Relaxed structures from a DFT study of interstitial H near the interface of amorphous HfO2 on amorphous In3GaZn2O8

They can include metastable forms and reference structures, such as a clean host or a free molecule. Learned potentials proposed many of the starting structures, and made any amorphous part.

A periodic cell (Ga10HHf40In30O160Zn20, charge +1), relaxed in r2SCAN:
261
Lattice="11 0 0 0 11 0 0 0 26.6804" pbc="T T T"
O 4.32 5.649 0.296
In 1.766 9.223 0.258
O 5.148 10.895 0.463
Ga 0.838 4.102 0.721
O 3.576 8.253 0.684
O 10.473 5.396 0.87
In 9.634 1.849 0.955
Zn 5.152 1.804 1.057
O 0.422 7.776 1.099
O 7.008 5.324 1.463
O 7.344 9.643 1.483
O 8.887 7.372 1.654
Zn 6.963 7.496 1.716
In 9.657 9.403 1.788
O 0.59 2.626 1.9
O 0.736 10.199 1.886
In 1.879 0.963 1.977
O 1.933 5.062 1.964
In 4.822 9.54 2.04
In 3.681 6.471 2.075
In 8.902 5.251 2.346
Zn 7.246 0.371 2.404
O 3.605 2.152 2.362
Ga 0.751 6.474 2.406
O 9.244 0.387 2.467
O 6.439 2.247 2.517
Zn 5.96 4.096 2.476
O 9.151 3.183 2.755
O 5.339 7.628 2.803
O 3.122 10.444 2.956
O 2.155 7.375 3.234
Zn 3.042 3.788 3.261
O 4.613 5.012 3.451
O 5.767 10.718 3.592
O 10.533 5.914 3.658
In 1.542 9.258 3.724
Zn 4.249 0.916 3.842
O 10.286 9.089 3.888
Zn 7.772 2.451 3.988
In 0.011 3.382 3.986
O 0.701 1.265 4.247
O 7.903 5.613 4.242
In 9.953 0.122 4.528
In 5.75 6.566 4.691
In 9.251 7.37 4.664
O 1.882 3.939 4.761
O 7.282 8.102 4.778
O 8.007 0.68 4.929
In 6.639 9.92 5.358
O 3.497 1.351 5.499
O 9.792 3.641 5.629
O 7.05 3.095 5.685
O 3.826 6.901 5.677
O 1.847 9.279 5.771
Ga 8.089 4.649 5.865
In 1.54 1.161 6.235
In 2.609 5.242 6.223
O 4.742 9.695 6.344
O 6.325 5.515 6.376
O 10.667 0.04 6.519
O 9.88 7.943 6.549
Ga 3.352 8.454 6.544
Ga 4.254 0.404 6.909
Zn 5.498 3.578 6.892
In 7.629 1.423 6.967
Zn 0.312 9.165 6.986
O 7.482 10.345 7.211
O 5.569 1.559 7.413
O 8.829 5.311 7.447
O 3.826 4.232 7.511
O 1.005 5.532 7.456
In 10.577 3.975 7.671
O 2.723 0.291 7.893
O 0.857 2.262 7.919
Ga 9.141 7.052 7.943
O 9.082 2.324 8.08
Zn 6.356 6.058 8.191
O 2.843 8.083 8.279
In 10.315 0.575 8.569
O 7.532 7.556 8.746
O 6.332 4.075 8.803
O 0.494 9.756 8.859
Zn 1.462 6.716 8.968
In 7.028 9.675 9.107
O 10.415 7.02 9.281
Zn 5.417 1.308 9.432
Zn 2.126 1.943 9.361
In 2.631 9.798 9.523
In 4.307 4.458 9.573
O 4.973 10.374 9.589
O 7.289 1.194 9.696
O 9.055 10.027 9.735
In 8.016 3.355 9.755
O 10.045 4.241 9.798
O 5.269 6.425 9.83
O 3.984 2.437 9.885
O 2.638 5.647 10.233
Ga 10.511 8.794 10.261
O 10.434 1.203 10.52
O 2.308 0.456 10.738
O 1.334 8.018 10.713
Ga 9.8 5.907 10.78
In 7.005 7.062 11.013
In 3.747 7.204 11.092
O 1.653 2.965 11.193
O 8.003 5.258 11.164
O 6.647 9.093 11.177
In 8.531 0.563 11.254
O 9.167 7.66 11.331
In 10.604 3.035 11.59
O 3.541 9.161 11.598
Ga 5.147 10.128 11.565
O 8.491 2.691 11.768
Zn 0.764 0.387 11.855
In 3.557 1.921 11.934
O 4.055 4.081 12.079
In 2.026 4.796 12.113
O 10.803 9.696 12.081
O 5.433 0.893 12.225
O 10.865 5.242 12.183
O 5.38 6.774 12.537
In 1.339 8.35 12.793
Zn 8.055 4.215 12.902
O 8.07 10.703 13.049
In 9.126 8.798 13.102
O 10.812 1.516 13.155
O 2.577 6.597 13.204
Ga 4.983 5.109 13.252
O 2.602 0.999 13.572
O 5.203 9.859 13.677
O 6.398 4.104 13.79
O 10.705 7.509 13.884
O 1.227 3.938 13.965
Zn 5.862 8.051 13.985
O 7.714 7.697 14.06
Hf 6.357 0.427 14.213
Zn 3.376 10.37 14.333
O 9.191 4.608 14.419
Hf 10.971 5.595 14.384
Zn 9.764 0.734 14.671
Hf 1.175 2.04 14.691
O 2.229 8.776 14.691
O 4.313 5.3 14.993
O 5.195 1.94 15.084
Hf 3.136 6.987 15.342
O 8.07 0.452 15.401
O 0.468 10.958 15.382
Zn 8.283 6.718 15.559
O 10.423 2.444 15.669
O 4.889 7.982 15.674
Hf 5.814 3.904 15.759
O 1.483 5.924 15.849
O 2.451 2.39 16.233
O 5.846 10.772 16.178
O 9.992 5.962 16.271
O 3.107 10.731 16.289
O 7.475 2.816 16.385
Hf 9.244 3.876 16.439
O 6.948 5.457 16.38
Hf 1.353 9.748 16.652
Hf 4.333 1.218 16.835
O 7.636 7.954 17.044
Hf 5.808 8.948 17.199
Hf 7.785 0.931 17.321
O 4.652 3.421 17.338
O 2.513 7.837 17.311
O 10.798 8.303 17.367
O 0.127 4.124 17.61
Hf 0.631 6.43 17.661
O 9.481 10.695 17.658
Hf 2.012 3.327 17.916
O 8.608 4.653 18.24
O 5.937 1.284 18.309
O 9.239 2.088 18.255
Hf 7.059 6.035 18.34
Hf 9.039 8.821 18.326
O 5.293 7.4 18.423
O 4.48 9.91 18.537
O 7.224 10.037 18.52
O 1.294 10.671 18.471
O 3.361 1.891 18.672
O 2.176 5.199 18.726
O 0.892 2.137 19.125
Hf 10.484 0.57 19.225
O 5.961 4.836 19.346
Hf 3.558 8.153 19.309
Hf 5.233 3.01 19.413
Hf 10.04 3.686 19.439
O 10.66 5.887 19.518
O 8.328 7.205 19.491
O 1.447 7.731 19.739
O 10.009 9.491 19.998
Hf 5.916 10.712 20.038
Hf 2.512 0.653 20.063
O 6.828 2.464 20.485
Hf 1.504 5.792 20.633
O 3.597 6.617 20.648
O 4.526 1.045 20.724
O 9.827 1.943 20.714
O 2.729 9.689 20.727
O 8.746 4.521 20.782
O 5.132 9.07 20.946
O 0.649 0.184 21.001
O 0.499 3.991 21.034
O 4.26 3.69 21.106
Hf 9.271 6.388 21.135
Hf 0.696 9.087 21.193
O 7.36 10.733 21.38
O 2.308 1.915 21.695
O 0.072 7.002 21.898
Hf 7.463 3.504 21.974
Hf 0.339 2.138 22.054
O 8.017 7.677 22.09
Hf 4.37 5.486 22.158
O 6.387 5.234 22.316
O 2.238 5.664 22.532
Hf 4.143 2.15 22.617
Hf 3.926 9.118 22.571
Hf 8.187 9.596 22.681
O 1.966 8.568 22.831
O 10.206 9.437 22.818
O 4.152 0.028 23.108
O 8.793 5.42 23.148
O 6.172 2.407 23.247
O 8.864 2.637 23.284
O 4.838 7.33 23.268
O 4.002 4.059 23.58
O 0.615 0.679 23.734
Hf 7.178 6.646 23.721
O 0.455 3.247 23.793
Hf 1.299 6.889 23.801
O 7.181 8.752 24.244
O 8.599 10.974 24.297
Hf 9.754 4.175 24.492
O 3.246 1.873 24.57
Hf 7.486 1.798 24.702
Hf 10.496 10.277 24.706
O 3.834 9.168 24.849
O 6.122 0.266 24.901
O 10.838 5.944 24.886
O 5.734 5.726 24.972
O 2.759 6.333 25.04
Hf 4.131 0.112 25.229
O 0.565 8.52 25.249
Hf 1.19 1.901 25.269
O 8.087 3.584 25.524
O 8.234 6.543 25.542
Hf 4.43 7.294 25.549
Hf 3.928 4.188 25.56
H 7.021 7.44 26.129
Hf 7.276 10.011 26.087
O 10.869 0.588 26.224
O 10.619 3.129 26.174
O 5.391 3.031 26.27
O 2.187 3.511 26.28
Zn 6.789 4.756 26.328
O 9.269 9.206 26.254
Hf 10.005 7.138 26.355
O 2.424 0.286 26.501
O 6.276 8.011 26.509
O 7.927 0.986 26.648

A periodic cell (Ga10HHf40In30O160Zn20, net moment 1 μB), relaxed in r2SCAN:
261
Lattice="11 0 0 0 11 0 0 0 26.6804" pbc="T T T"
In 1.704 9.277 0.292
O 4.366 5.703 0.431
O 5.024 0.028 0.501
Ga 0.846 4.087 0.733
H 5.281 5.537 0.748
O 3.441 8.227 0.706
In 9.604 1.829 0.939
O 10.492 5.385 0.896
Zn 5.033 1.899 1.087
O 0.356 7.802 1.133
O 6.859 5.29 1.393
Zn 6.9 7.5 1.494
O 7.429 9.63 1.461
O 8.823 7.304 1.556
In 9.624 9.373 1.792
O 0.544 2.66 1.933
O 0.696 10.228 1.917
O 1.936 5.098 1.953
In 4.794 9.536 1.953
In 1.782 0.995 2.236
In 3.578 6.572 2.213
Zn 7.218 0.383 2.305
In 8.803 5.259 2.298
O 3.537 2.167 2.428
Ga 0.662 6.447 2.396
O 9.225 0.398 2.473
O 6.375 2.228 2.546
Zn 5.96 4.077 2.621
O 9.073 3.202 2.71
O 5.342 7.638 2.761
O 3.102 10.409 2.982
Zn 3.005 3.817 3.299
O 2.009 7.334 3.345
O 4.57 5.045 3.478
O 5.778 10.675 3.531
O 10.448 5.86 3.649
Zn 4.291 0.885 3.831
In 1.501 9.253 3.77
O 10.239 9.062 3.886
Zn 7.756 2.414 3.982
In 10.937 3.453 3.979
O 0.682 1.277 4.239
O 7.809 5.578 4.2
In 9.926 0.109 4.527
In 5.742 6.588 4.688
In 9.221 7.347 4.691
O 1.824 3.948 4.787
O 7.986 0.678 4.948
O 7.269 8.08 4.857
In 6.629 9.928 5.339
O 3.49 1.351 5.471
O 9.734 3.637 5.637
O 7.005 3.085 5.674
O 3.812 6.916 5.674
O 1.844 9.285 5.814
Ga 8.037 4.645 5.854
In 1.53 1.206 6.233
In 2.586 5.261 6.225
O 4.736 9.706 6.349
O 6.293 5.506 6.378
O 10.666 0.06 6.518
O 9.876 7.953 6.563
Ga 3.354 8.458 6.566
Ga 4.239 0.416 6.89
Zn 5.465 3.58 6.881
In 7.608 1.429 6.969
Zn 0.298 9.181 6.996
O 7.459 10.35 7.219
O 5.546 1.567 7.428
O 8.802 5.328 7.432
O 3.793 4.227 7.514
O 0.982 5.545 7.467
In 10.546 3.987 7.669
O 2.717 0.327 7.897
O 0.837 2.281 7.931
Ga 9.134 7.06 7.951
O 9.058 2.33 8.095
Zn 6.365 6.058 8.186
O 2.873 8.082 8.318
In 10.303 0.584 8.568
O 6.322 4.077 8.807
O 7.527 7.557 8.767
O 0.494 9.764 8.875
Zn 1.452 6.721 8.973
In 7.017 9.679 9.11
O 10.406 7.025 9.294
Zn 5.398 1.3 9.428
Zn 2.122 1.959 9.361
In 2.631 9.826 9.513
In 4.304 4.459 9.563
O 4.944 10.37 9.617
O 7.268 1.187 9.717
O 9.05 10.025 9.745
In 7.999 3.35 9.768
O 10.029 4.247 9.806
O 5.271 6.425 9.824
O 3.979 2.443 9.9
O 2.639 5.646 10.238
Ga 10.51 8.796 10.269
O 10.426 1.204 10.525
O 2.307 0.466 10.748
O 1.337 8.005 10.723
Ga 9.796 5.909 10.791
In 7.001 7.064 11.014
In 3.743 7.235 11.033
O 1.648 2.97 11.201
O 7.997 5.26 11.18
O 6.632 9.093 11.183
In 8.524 0.558 11.257
O 9.163 7.66 11.347
In 10.6 3.037 11.591
O 3.523 9.162 11.646
Ga 5.136 10.128 11.583
Zn 0.757 0.386 11.849
O 8.489 2.687 11.783
In 3.558 1.922 11.942
O 4.051 4.074 12.101
In 2.03 4.801 12.115
O 10.81 9.691 12.09
O 5.432 0.889 12.248
O 10.866 5.244 12.193
O 5.354 6.777 12.532
In 1.36 8.357 12.801
Zn 8.069 4.221 12.911
In 9.134 8.792 13.115
O 8.075 10.694 13.054
O 10.825 1.514 13.162
Ga 4.985 5.112 13.255
O 2.534 6.577 13.258
O 2.617 0.996 13.587
O 5.214 9.852 13.693
O 6.408 4.116 13.796
O 10.716 7.521 13.903
O 1.237 3.935 13.976
Zn 5.864 8.039 13.981
O 7.717 7.687 14.07
Hf 6.372 0.416 14.218
Zn 3.388 10.366 14.342
O 9.213 4.614 14.424
Hf 0 5.606 14.392
Zn 9.785 0.723 14.672
Hf 1.192 2.041 14.693
O 2.242 8.774 14.713
O 4.328 5.291 15.004
O 5.217 1.933 15.095
Hf 3.148 6.973 15.348
O 8.093 0.432 15.406
O 0.487 10.95 15.389
Zn 8.3 6.7 15.559
O 10.437 2.426 15.673
O 4.905 7.97 15.681
Hf 5.834 3.897 15.762
O 1.506 5.91 15.873
O 2.477 2.383 16.234
O 5.868 10.76 16.186
O 10.016 5.957 16.278
O 3.127 10.724 16.302
O 7.5 2.805 16.38
Hf 9.269 3.868 16.432
O 6.964 5.447 16.391
Hf 1.371 9.739 16.653
Hf 4.358 1.206 16.844
O 7.661 7.937 17.051
Hf 5.835 8.931 17.2
Hf 7.811 0.916 17.323
O 2.54 7.826 17.327
O 4.681 3.416 17.352
O 10.826 8.289 17.378
O 0.154 4.104 17.606
Hf 0.657 6.416 17.68
O 9.506 10.676 17.662
Hf 2.039 3.312 17.921
O 8.636 4.636 18.228
O 5.965 1.272 18.312
O 9.26 2.067 18.259
Hf 9.063 8.801 18.332
Hf 7.095 6.018 18.354
O 5.322 7.384 18.428
O 4.514 9.893 18.541
O 7.251 10.023 18.525
O 1.317 10.657 18.479
O 3.385 1.875 18.676
O 2.201 5.178 18.736
O 0.917 2.122 19.128
Hf 10.508 0.548 19.233
Hf 3.579 8.139 19.299
Hf 5.266 2.998 19.421
Hf 10.07 3.66 19.434
O 5.997 4.83 19.382
O 10.692 5.851 19.522
O 8.372 7.18 19.496
O 1.467 7.699 19.74
O 10.029 9.472 20.004
Hf 5.946 10.698 20.044
Hf 2.528 0.648 20.076
O 6.847 2.427 20.502
O 3.628 6.602 20.632
O 4.547 1.028 20.723
O 9.851 1.921 20.709
O 8.739 4.483 20.739
Hf 1.538 5.762 20.653
O 2.75 9.672 20.72
O 0.669 0.159 21.009
O 5.158 9.061 20.953
O 4.274 3.676 21.091
O 0.51 3.974 21.051
Hf 9.32 6.325 21.146
Hf 0.722 9.053 21.193
O 7.393 10.671 21.388
O 2.323 1.903 21.709
O 0.125 6.945 21.913
Hf 7.527 3.452 21.993
Hf 0.342 2.114 22.084
Hf 4.436 5.486 22.129
O 8.041 7.576 22.098
O 6.432 5.171 22.392
O 2.313 5.632 22.544
Hf 4.178 2.135 22.611
Hf 3.931 9.124 22.563
Hf 8.227 9.494 22.654
O 1.988 8.531 22.819
O 10.242 9.372 22.791
O 4.149 0.039 23.105
O 8.873 5.332 23.093
O 6.221 2.331 23.248
O 8.951 2.569 23.252
O 4.807 7.323 23.274
O 4.083 4.05 23.549
O 0.641 0.65 23.734
O 0.493 3.224 23.811
Hf 7.268 6.549 23.803
Hf 1.4 6.841 23.843
O 8.641 10.874 24.238
O 7.276 8.61 24.259
Hf 9.789 4.155 24.513
O 3.309 1.922 24.592
Hf 7.565 1.642 24.651
Hf 10.542 10.217 24.685
O 3.806 9.179 24.809
O 6.152 0.147 24.898
O 10.953 5.888 24.888
O 5.757 5.761 25.049
O 2.846 6.227 25.125
Hf 4.133 0.121 25.239
O 0.612 8.47 25.239
Hf 1.202 1.847 25.306
O 8.123 3.43 25.478
Hf 3.87 4.212 25.49
O 8.402 6.215 25.499
Hf 4.498 7.398 25.531
Hf 7.296 9.857 26.061
O 10.817 0.546 26.197
O 10.64 3.099 26.19
O 9.296 9.112 26.193
O 2.188 3.496 26.289
Zn 6.89 4.622 26.252
Hf 10.031 7.09 26.334
O 2.358 0.25 26.366
O 5.323 3.18 26.36
O 7.926 0.92 26.615
O 6.022 8.271 26.556

A periodic cell (Ga10HHf40In30O160Zn20, net moment 1 μB), relaxed in r2SCAN:
261
Lattice="11 0 0 0 11 0 0 0 26.6804" pbc="T T T"
O 4.312 5.628 0.282
In 1.77 9.223 0.27
O 5.143 10.874 0.454
Ga 0.832 4.093 0.717
O 3.578 8.236 0.677
O 10.458 5.377 0.842
Zn 5.141 1.787 1.05
In 9.628 1.835 0.955
O 0.433 7.75 1.09
O 6.991 5.309 1.461
O 7.346 9.629 1.477
O 8.891 7.359 1.638
Zn 6.966 7.495 1.716
In 9.68 9.384 1.796
O 0.569 2.622 1.886
O 0.756 10.169 1.905
O 1.928 5.041 1.973
In 4.816 9.528 2.049
In 1.846 0.956 2.069
In 3.692 6.446 2.069
In 8.895 5.242 2.328
Zn 7.262 0.337 2.433
O 3.591 2.147 2.35
Ga 0.765 6.468 2.412
O 9.257 0.367 2.465
O 6.408 2.209 2.532
Zn 5.965 4.074 2.497
O 9.13 3.173 2.743
O 5.343 7.612 2.801
O 3.134 10.433 2.995
O 2.177 7.351 3.243
Zn 3.036 3.771 3.288
O 4.606 4.995 3.461
O 10.545 5.873 3.649
O 5.785 10.682 3.608
Zn 4.307 0.935 3.813
In 1.583 9.227 3.794
O 10.319 9.063 3.899
Zn 7.775 2.42 3.977
In 10.991 3.417 3.973
O 0.722 1.28 4.218
O 7.909 5.603 4.227
In 9.99 0.105 4.536
In 5.753 6.552 4.694
In 9.266 7.354 4.677
O 1.882 3.869 4.816
O 7.288 8.074 4.811
O 8.035 0.658 4.931
In 6.662 9.9 5.385
O 3.541 1.381 5.465
O 9.796 3.656 5.646
O 7.058 3.072 5.67
Ga 8.089 4.638 5.849
O 3.865 6.871 5.757
O 1.89 9.145 5.852
In 1.568 1.334 6.208
In 2.618 5.22 6.241
O 6.322 5.465 6.361
O 4.763 9.688 6.394
O 10.744 0.088 6.526
O 9.88 7.99 6.553
Ga 3.414 8.413 6.645
Ga 4.265 0.418 6.873
Zn 5.497 3.557 6.872
In 7.651 1.423 6.956
Zn 0.323 9.199 6.99
O 7.518 10.348 7.231
O 5.588 1.547 7.421
O 8.809 5.354 7.433
O 1.001 5.569 7.448
O 3.816 4.171 7.521
In 10.553 4.016 7.684
O 2.724 0.369 7.846
O 0.865 2.335 7.935
Ga 9.127 7.101 7.935
O 9.084 2.327 8.098
Zn 6.452 6.023 8.166
O 2.984 8.084 8.456
In 10.347 0.593 8.574
O 6.36 4.04 8.794
O 7.529 7.587 8.751
O 0.54 9.754 8.885
Zn 1.396 6.693 8.991
In 7.048 9.711 9.13
O 10.386 7.034 9.28
Zn 5.425 1.315 9.431
Zn 2.109 2.06 9.395
In 2.653 9.958 9.468
In 4.352 4.44 9.567
O 4.933 10.392 9.608
O 7.292 1.151 9.729
O 9.093 10.036 9.75
In 8.028 3.336 9.776
O 10.036 4.261 9.809
O 5.332 6.386 9.765
O 3.999 2.44 9.911
O 2.672 5.638 10.188
Ga 10.528 8.791 10.282
O 10.453 1.239 10.524
O 2.297 0.53 10.749
In 3.739 7.37 10.652
Ga 9.784 5.926 10.792
O 1.288 7.898 10.754
In 6.984 7.073 11.046
O 1.653 3.022 11.192
O 7.989 5.271 11.174
O 6.601 9.099 11.162
In 8.572 0.569 11.274
O 9.151 7.676 11.341
In 10.614 3.067 11.63
O 3.48 9.165 11.587
Ga 5.107 10.136 11.585
O 8.498 2.7 11.79
Zn 0.763 0.392 11.868
In 3.556 1.955 11.961
O 4.044 4.092 12.094
In 2.042 4.864 12.084
O 10.828 9.693 12.081
O 5.42 0.902 12.24
O 10.865 5.266 12.183
O 5.244 6.827 12.462
In 1.366 8.343 12.801
Zn 8.089 4.25 12.917
O 8.062 10.686 13.047
In 9.126 8.795 13.118
O 10.793 1.508 13.163
Ga 4.98 5.164 13.216
O 2.268 6.492 13.445
O 2.59 0.999 13.577
O 5.176 9.86 13.662
O 6.406 4.171 13.762
O 1.21 3.909 13.942
O 10.68 7.565 13.936
Zn 5.805 8.033 13.947
O 7.665 7.664 14.004
Hf 6.349 0.421 14.203
O 9.251 4.646 14.409
Hf 0.064 5.648 14.388
Zn 3.367 10.377 14.354
Zn 9.761 0.73 14.691
Hf 1.166 2.05 14.691
O 2.239 8.781 14.719
O 4.328 5.323 14.975
O 5.21 1.958 15.06
O 8.059 0.443 15.4
Hf 3.11 6.962 15.381
O 0.457 10.95 15.384
Zn 8.301 6.727 15.515
O 10.415 2.434 15.687
Hf 5.829 3.923 15.725
O 4.875 7.985 15.664
O 1.513 5.845 15.955
O 2.454 2.416 16.223
O 5.818 10.775 16.158
O 10.016 5.992 16.271
O 3.093 10.762 16.302
O 7.494 2.829 16.356
Hf 9.26 3.908 16.413
O 6.972 5.464 16.357
Hf 1.35 9.752 16.649
Hf 4.333 1.25 16.816
O 7.636 7.963 17.018
Hf 5.799 8.949 17.177
Hf 7.784 0.95 17.315
O 4.679 3.43 17.314
O 2.505 7.843 17.331
O 10.796 8.317 17.375
O 0.103 4.118 17.624
Hf 0.615 6.444 17.696
O 9.477 10.703 17.651
Hf 1.987 3.337 17.91
O 8.605 4.655 18.225
O 5.933 1.293 18.293
O 9.216 2.079 18.282
Hf 7.066 6.039 18.32
Hf 9.027 8.831 18.314
O 5.292 7.401 18.409
O 4.479 9.904 18.531
O 7.217 10.045 18.503
O 1.288 10.674 18.473
O 3.356 1.913 18.662
O 2.168 5.184 18.752
O 0.883 2.134 19.122
Hf 10.473 0.567 19.23
O 5.96 4.847 19.33
Hf 3.557 8.151 19.306
Hf 5.232 3.022 19.4
Hf 10.023 3.679 19.442
O 10.649 5.879 19.528
O 8.328 7.208 19.477
O 1.435 7.721 19.738
Hf 2.507 0.657 20.047
O 10 9.495 19.992
Hf 5.907 10.708 20.025
O 6.82 2.469 20.476
Hf 1.495 5.783 20.646
O 3.592 6.619 20.649
O 4.52 1.04 20.709
O 9.822 1.937 20.724
O 2.724 9.687 20.715
O 8.725 4.523 20.768
O 5.128 9.066 20.938
O 0.648 0.18 21
O 0.483 3.987 21.04
O 4.26 3.69 21.096
Hf 9.262 6.384 21.135
Hf 0.69 9.086 21.189
O 7.352 10.725 21.368
O 2.305 1.914 21.684
O 0.064 6.997 21.9
Hf 7.46 3.498 21.974
Hf 0.338 2.13 22.061
O 8.009 7.673 22.081
Hf 4.369 5.484 22.155
O 6.384 5.226 22.311
O 2.236 5.66 22.535
Hf 4.14 2.144 22.608
Hf 3.923 9.112 22.566
Hf 8.182 9.594 22.675
O 1.962 8.566 22.821
O 10.202 9.431 22.809
O 4.143 0.023 23.098
O 8.79 5.411 23.138
O 6.167 2.396 23.236
O 8.862 2.63 23.28
O 4.84 7.322 23.258
O 4 4.052 23.569
O 0.612 0.67 23.735
Hf 7.176 6.639 23.72
O 0.457 3.237 23.791
Hf 1.294 6.889 23.804
O 7.18 8.745 24.236
O 8.598 10.969 24.285
Hf 9.757 4.162 24.491
O 3.251 1.872 24.563
Hf 7.481 1.788 24.7
Hf 10.492 10.264 24.708
O 3.843 9.156 24.834
O 6.119 0.255 24.893
O 10.835 5.935 24.872
O 5.733 5.716 24.965
O 2.756 6.331 25.032
Hf 4.125 0.102 25.225
O 0.563 8.508 25.244
Hf 1.191 1.876 25.283
O 8.078 3.579 25.513
O 8.235 6.535 25.53
Hf 4.429 7.283 25.548
Hf 3.924 4.166 25.551
H 7.025 7.426 26.123
Hf 7.272 10.002 26.09
O 10.862 0.564 26.224
O 10.611 3.105 26.159
O 9.265 9.194 26.245
O 5.39 3.009 26.254
O 2.176 3.511 26.265
Zn 6.777 4.739 26.329
Hf 10.005 7.128 26.349
O 2.417 0.276 26.475
O 6.277 7.995 26.5
O 7.924 0.976 26.635
